Relaxed structures: F-43m ZnS(110) on R-3c TeO3(01-12)

4 cells of ZnS(110) on 3 of TeO3(01-12), with [001] along [01-1-1]; the film is strained by −3.5% and −3.6% in the plane and +3.0% along its normal. The learned potential PET-MAD placed the film on the substrate, for up to three pairs of terminations. DFT then relaxed up to 6 Å on each side of the interface, with the rest of the substrate held and the rest of the film rigid, and the same atoms of each slab alone.

The interface (108 O, 40 S, 36 Te and 40 Zn atoms), relaxed in r2SCAN+rVV10:
224
Lattice="0 5.1811 0 -14.6491 0 0 0 0 53.76" pbc="T T F"
O -12.841 4.127 6.778
O -7.958 4.127 6.778
O -3.075 4.127 6.778
O -11.181 2.418 7.949
O -6.298 2.418 7.949
O -1.415 2.418 7.949
O -10.513 5.045 8.051
O -5.63 5.045 8.051
O -0.747 5.045 8.051
Te -12.195 4.055 8.452
Te -7.312 4.055 8.452
Te -2.429 4.055 8.452
Te -9.78 1.45 8.801
Te -4.897 1.45 8.801
Te -0.014 1.45 8.801
O -13.001 0.573 9.086
O -8.118 0.573 9.086
O -3.235 0.573 9.086
O -13.738 3.06 9.181
O -8.855 3.06 9.181
O -3.972 3.06 9.181
O -11.514 3.898 10.319
O -6.631 3.898 10.319
O -1.748 3.898 10.319
O -10.563 1.294 10.485
O -5.68 1.294 10.485
O -0.796 1.294 10.485
O -13.793 4.711 11.644
O -8.91 4.711 11.644
O -4.027 4.711 11.644
O -13.081 2.102 11.661
O -8.198 2.102 11.661
O -3.315 2.102 11.661
Te -14.645 1.151 12.233
Te -9.762 1.151 12.233
Te -4.879 1.151 12.233
Te -12.205 3.747 12.155
Te -7.322 3.747 12.155
Te -2.439 3.747 12.155
O -11.33 0.186 12.709
O -6.447 0.186 12.709
O -1.564 0.186 12.709
O -10.644 2.777 12.709
O -5.761 2.777 12.709
O -0.878 2.777 12.709
O -13.963 1.013 13.984
O -9.08 1.013 13.984
O -4.197 1.013 13.984
O -12.894 3.604 13.984
O -8.011 3.604 13.984
O -3.128 3.604 13.984
O -11.33 1.84 15.259
O -6.447 1.84 15.259
O -1.564 1.84 15.259
O -10.644 4.431 15.259
O -5.761 4.431 15.259
O -0.878 4.431 15.259
Te -9.766 0.869 15.758
Te -4.883 0.869 15.758
Te 0 0.869 15.758
Te -12.208 3.459 15.758
Te -7.325 3.459 15.758
Te -2.442 3.459 15.758
O -13.772 2.487 16.257
O -8.889 2.487 16.257
O -4.005 2.487 16.257
O -13.085 5.078 16.257
O -8.202 5.078 16.257
O -3.319 5.078 16.257
O -10.453 0.724 17.532
O -5.57 0.724 17.532
O -0.687 0.724 17.532
O -11.521 3.314 17.532
O -6.638 3.314 17.532
O -1.755 3.314 17.532
O -13.085 1.551 18.807
O -8.202 1.551 18.807
O -3.319 1.551 18.807
O -13.772 4.141 18.807
O -8.889 4.141 18.807
O -4.005 4.141 18.807
Te -9.766 0.579 19.306
Te -4.883 0.579 19.306
Te 0 0.579 19.306
Te -12.208 3.17 19.306
Te -7.325 3.17 19.306
Te -2.442 3.17 19.306
O -10.644 2.198 19.805
O -5.761 2.198 19.805
O -0.878 2.198 19.805
O -11.33 4.788 19.805
O -6.447 4.788 19.805
O -1.564 4.788 19.805
O -13.963 0.434 21.08
O -9.08 0.434 21.08
O -4.197 0.434 21.08
O -12.894 3.025 21.08
O -8.011 3.025 21.08
O -3.128 3.025 21.08
O -11.33 1.261 22.355
O -6.447 1.261 22.355
O -1.564 1.261 22.355
O -10.644 3.852 22.355
O -5.761 3.852 22.355
O -0.878 3.852 22.355
Te -14.647 0.29 22.852
Te -9.77 0.291 22.856
Te -4.883 0.287 22.887
Te -12.206 2.883 22.86
Te -7.325 2.884 22.865
Te -2.441 2.881 22.853
O -13.778 1.919 23.355
O -8.9 1.92 23.358
O -4.011 1.918 23.373
O -13.077 4.508 23.357
O -8.195 4.514 23.362
O -3.316 4.494 23.392
O -0.686 0.133 24.618
O -10.5 0.15 24.623
O -1.755 2.749 24.629
O -11.514 2.761 24.642
O -5.544 0.115 24.701
O -6.644 2.756 24.667
O -13.032 0.918 25.816
O -8.207 0.912 25.811
O -8.976 3.511 25.801
O -3.32 0.993 25.912
O -13.802 3.493 25.86
O -4.056 3.472 26.102
Te -12.24 2.542 26.393
Te -7.424 2.556 26.395
Te -2.386 2.575 26.405
Te -14.607 5.163 26.385
Te -9.769 5.164 26.384
Te -4.872 0.001 26.535
O -0.784 1.645 26.822
O -10.671 1.6 26.901
O -1.594 4.261 26.853
O -5.897 1.569 26.994
O -11.358 4.171 26.967
O -6.526 4.156 27.106
O -9.219 5.02 28.13
O -14.013 5.107 28.112
O -4.207 0.084 28.239
S -12.591 2.529 29.019
S -8.741 2.439 29.077
Zn -10.579 3.862 29.093
S -1.909 2.625 29.201
Zn -14.57 3.748 29.311
Zn -7.084 3.934 29.395
S -5.343 2.527 29.538
Zn -3.694 3.996 29.563
Zn -12.655 1.186 31.029
Zn -8.974 1.291 31.086
Zn -1.712 1.308 31.131
S -10.796 5.062 31.101
S -14.534 5.091 31.204
S -7.165 5.141 31.31
Zn -5.363 1.345 31.393
S -3.523 0.015 31.452
S -12.661 2.464 33.056
S -9.05 2.482 33.118
S -1.635 2.499 33.148
Zn -10.858 3.894 33.128
Zn -3.469 3.828 33.248
Zn -14.467 3.883 33.173
Zn -7.244 3.864 33.198
S -5.366 2.584 33.293
Zn -12.673 1.289 35.128
Zn -9.011 1.289 35.128
Zn -5.349 1.289 35.128
Zn -1.687 1.289 35.128
S -14.504 5.107 35.128
S -10.842 5.107 35.128
S -7.18 5.107 35.128
S -3.517 5.107 35.128
S -12.673 2.517 37.083
S -9.011 2.517 37.083
S -5.349 2.517 37.083
S -1.686 2.517 37.083
Zn -14.505 3.88 37.083
Zn -10.842 3.88 37.083
Zn -7.18 3.88 37.083
Zn -3.518 3.88 37.083
Zn -12.673 1.289 39.039
Zn -9.011 1.289 39.039
Zn -5.349 1.289 39.039
Zn -1.687 1.289 39.039
S -14.504 5.107 39.039
S -10.842 5.107 39.039
S -7.18 5.107 39.039
S -3.517 5.107 39.039
S -12.673 2.517 40.994
S -9.011 2.517 40.994
S -5.349 2.517 40.994
S -1.686 2.517 40.994
Zn -14.505 3.88 40.994
Zn -10.842 3.88 40.994
Zn -7.18 3.88 40.994
Zn -3.518 3.88 40.994
Zn -12.673 1.272 42.914
Zn -9.011 1.272 42.914
Zn -5.349 1.272 42.914
Zn -1.686 1.272 42.914
S -14.504 5.083 42.975
S -10.841 5.083 42.975
S -7.179 5.083 42.975
S -3.517 5.083 42.975
S -12.674 2.523 44.857
S -9.012 2.523 44.857
S -5.349 2.523 44.857
S -1.687 2.523 44.857
Zn -14.505 3.898 44.999
Zn -10.843 3.898 44.999
Zn -7.181 3.898 44.999
Zn -3.518 3.898 44.999
Zn -12.679 0.908 46.421
Zn -9.017 0.908 46.421
Zn -5.355 0.908 46.421
Zn -1.692 0.908 46.421
S -14.509 4.992 47.022
S -10.847 4.992 47.022
S -7.185 4.992 47.022
S -3.523 4.992 47.022

The strained slab of F-43m ZnS(110) alone (40 S and 40 Zn atoms), relaxed in r2SCAN+rVV10:
80
Lattice="0 5.1811 0 -14.6491 0 0 0 0 32" pbc="T T F"
S -12.718 2.385 7.024
S -9.056 2.385 7.024
S -5.393 2.385 7.024
S -1.731 2.385 7.024
Zn -14.549 3.494 7.625
Zn -10.887 3.494 7.625
Zn -7.225 3.494 7.625
Zn -3.562 3.494 7.625
Zn -12.716 1.298 9.055
Zn -9.054 1.298 9.055
Zn -5.392 1.298 9.055
Zn -1.73 1.298 9.055
S -14.548 5.101 9.199
S -10.885 5.101 9.199
S -7.223 5.101 9.199
S -3.561 5.101 9.199
S -12.715 2.478 11.087
S -9.053 2.478 11.087
S -5.391 2.478 11.087
S -1.728 2.478 11.087
Zn -14.546 3.851 11.144
Zn -10.884 3.851 11.144
Zn -7.222 3.851 11.144
Zn -3.559 3.851 11.143
Zn -12.714 1.278 13.068
Zn -9.052 1.278 13.068
Zn -5.389 1.278 13.068
Zn -1.727 1.278 13.068
S -14.545 5.096 13.069
S -10.883 5.096 13.069
S -7.22 5.096 13.069
S -3.558 5.096 13.069
S -12.714 2.505 15.024
S -9.051 2.505 15.024
S -5.389 2.505 15.024
S -1.727 2.505 15.024
Zn -14.545 3.868 15.024
Zn -10.883 3.868 15.024
Zn -7.221 3.868 15.024
Zn -3.558 3.868 15.024
Zn -12.714 1.278 16.98
Zn -9.052 1.278 16.98
Zn -5.389 1.278 16.98
Zn -1.727 1.278 16.98
S -14.545 5.096 16.98
S -10.883 5.096 16.98
S -7.22 5.096 16.98
S -3.558 5.096 16.98
S -12.714 2.505 18.935
S -9.051 2.505 18.935
S -5.389 2.505 18.935
S -1.727 2.505 18.935
Zn -14.545 3.868 18.935
Zn -10.883 3.868 18.935
Zn -7.221 3.868 18.935
Zn -3.558 3.868 18.935
Zn -12.714 1.26 20.855
Zn -9.051 1.26 20.855
Zn -5.389 1.26 20.855
Zn -1.727 1.26 20.855
S -14.544 5.071 20.916
S -10.882 5.071 20.916
S -7.22 5.071 20.916
S -3.558 5.071 20.916
S -12.715 2.512 22.798
S -9.052 2.512 22.798
S -5.39 2.512 22.798
S -1.728 2.512 22.798
Zn -14.546 3.886 22.939
Zn -10.883 3.886 22.939
Zn -7.221 3.886 22.939
Zn -3.559 3.886 22.939
Zn -12.72 0.897 24.362
Zn -9.057 0.897 24.362
Zn -5.395 0.897 24.362
Zn -1.733 0.897 24.362
S -14.55 4.98 24.963
S -10.888 4.98 24.963
S -7.225 4.98 24.963
S -3.563 4.98 24.963
